Relaxed structures: In0.8125Ga0.1875As0.3125P0.6875/In0.8125Ga0.1875As0.5P0.5 on InAs0.625P0.375(001)

Each layer is strained to the substrate's lattice, and an alloy is one quasirandom cell.

Bulk In0.8125Ga0.1875As0.3125P0.6875, strained in its (001) plane (5 As, 3 Ga, 13 In and 11 P atoms), relaxed in r2SCAN+rVV10:
32
Lattice="8.5008 0 0 0 8.5008 0 0 0 11.4006" pbc="T T T"
In 0.05 0.004 0.67
Ga 4.199 0.001 0.674
In 0.003 4.244 0.686
In 4.248 4.251 0.691
P 2.245 0.008 2.045
As 6.261 0.007 2.045
P 2.139 4.243 2.121
P 6.361 4.241 2.117
In 2.226 2.105 3.541
In 2.194 6.397 3.506
In 6.273 2.15 3.588
In 6.31 6.349 3.553
As 0.013 2.117 4.95
As 0.016 6.385 4.956
P 4.232 2.127 5.158
As 4.234 6.373 5.166
In -0.001 0.004 6.471
Ga 4.245 0.05 6.463
In 0.053 4.247 6.462
Ga 4.199 4.199 6.452
P 2.231 0.009 7.781
P 6.266 0.01 7.778
P 2.246 4.241 7.827
As 6.263 4.243 7.823
In 2.19 6.395 9.238
In 2.182 2.105 9.253
In 6.321 2.062 9.298
In 6.313 6.441 9.282
P 0.014 2.123 10.632
P 0.014 6.377 10.627
P 4.235 2.02 10.778
P 4.235 6.482 10.776

Bulk In0.8125Ga0.1875As0.5P0.5, strained in its (001) plane (8 As, 3 Ga, 13 In and 8 P atoms), relaxed in r2SCAN+rVV10:
32
Lattice="8.5008 0 0 0 8.5008 0 0 0 11.5552" pbc="T T T"
Ga 8.423 4.24 0.647
In 8.477 0.012 0.697
In 4.315 4.277 0.691
In 4.267 8.475 0.74
As 2.008 4.248 2.021
P 6.492 4.264 2.056
P 2.096 8.488 2.135
P 6.4 8.483 2.168
In 6.424 2.157 3.514
In 2.082 2.109 3.552
In 6.459 6.338 3.568
In 2.037 6.377 3.607
As 4.266 2.119 4.995
As 4.273 6.388 5.03
As 8.489 2.209 5.125
P 8.471 6.288 5.148
In 4.274 4.236 6.518
Ga 8.477 4.287 6.484
In 8.442 8.469 6.538
In 4.33 0.024 6.58
As 2.016 4.268 7.876
As 6.485 4.17 7.969
As 2.111 8.486 7.999
P 6.415 0.095 8.09
Ga 6.467 2.116 9.403
In 2.038 2.166 9.437
In 6.409 6.391 9.437
In 2.085 6.335 9.487
As 4.36 2.123 10.743
P 4.262 6.381 10.829
P 8.386 2.212 10.86
P 8.479 6.284 10.938

A superlattice of the two layers (21 As, 8 Ga, 40 In and 27 P atoms), relaxed in r2SCAN:
96
Lattice="8.5008 0 0 0 8.5008 0 0 0 34.4337" pbc="T T T"
In 4.24 4.256 0.7
In 0.034 8.471 0.727
Ga 4.207 8.494 0.655
In 0.006 4.282 0.761
P 2.26 0.002 2.046
P 6.343 4.248 2.145
As 6.239 8.499 2.069
P 2.154 4.248 2.158
In 2.23 2.096 3.548
In 2.21 6.404 3.527
In 6.267 2.148 3.597
In 6.294 6.348 3.58
As 0.013 2.112 4.948
As 0.016 6.387 4.955
P 4.231 2.124 5.163
As 4.232 6.374 5.19
In 8.499 0.003 6.469
Ga 4.244 0.053 6.465
In 0.054 4.246 6.456
Ga 4.197 4.193 6.45
P 2.233 0.009 7.771
P 6.263 0.01 7.77
P 2.248 4.239 7.816
As 6.26 4.24 7.815
In 2.19 2.103 9.233
In 2.199 6.394 9.218
In 6.312 2.059 9.283
In 6.305 6.441 9.267
P 0.016 2.121 10.583
P 0.017 6.376 10.58
P 4.231 2.013 10.773
P 4.232 6.485 10.771
In 0.061 0.004 12.007
In 0.002 4.241 12.019
Ga 4.191 -0.001 12.082
In 4.248 4.249 12.075
P 2.207 0.008 13.436
As 6.302 0.008 13.398
P 2.116 4.237 13.465
P 6.384 4.235 13.461
In 2.169 2.125 14.91
In 6.338 2.147 14.932
In 6.382 6.346 14.883
In 2.126 6.371 14.865
P 4.248 2.109 16.399
As 0.007 2.204 16.423
As 0.006 6.292 16.416
As 4.25 6.387 16.38
In 4.282 4.218 17.826
Ga 8.473 4.25 17.813
In 4.25 0.026 17.896
In 0.004 8.496 17.863
As 2.021 4.262 19.212
P 6.49 4.253 19.161
P 2.104 8.483 19.315
P 6.4 8.494 19.295
In 6.435 2.162 20.647
In 2.078 2.109 20.713
In 6.447 6.334 20.677
In 2.057 6.384 20.782
As 4.276 2.121 22.128
As 4.291 6.391 22.179
As 8.483 2.211 22.268
P 8.458 6.291 22.266
In 4.278 4.234 23.648
Ga 8.47 4.297 23.604
In 4.335 0.032 23.715
In 8.437 8.464 23.663
As 2.011 4.271 24.986
As 6.489 4.173 25.086
As 2.106 8.484 25.122
P 6.418 0.096 25.216
Ga 6.471 2.123 26.511
In 2.029 2.174 26.546
In 6.413 6.388 26.548
In 2.078 6.327 26.602
As 4.361 2.138 27.829
P 4.264 6.37 27.921
P 8.378 2.224 27.971
P 8.473 6.277 28.057
In 8.469 0.018 29.344
Ga 8.406 4.238 29.331
In 4.325 4.277 29.347
In 4.268 8.48 29.347
P 2.111 0 30.731
As 2.018 4.241 30.663
P 6.474 4.264 30.757
P 6.378 8.486 30.789
In 2.115 2.095 32.175
In 6.381 2.122 32.178
In 2.06 6.397 32.19
In 6.436 6.379 32.231
As 4.243 2.044 33.702
As 0.001 2.131 33.698
P 0.011 6.371 33.715
As 4.234 6.456 33.684
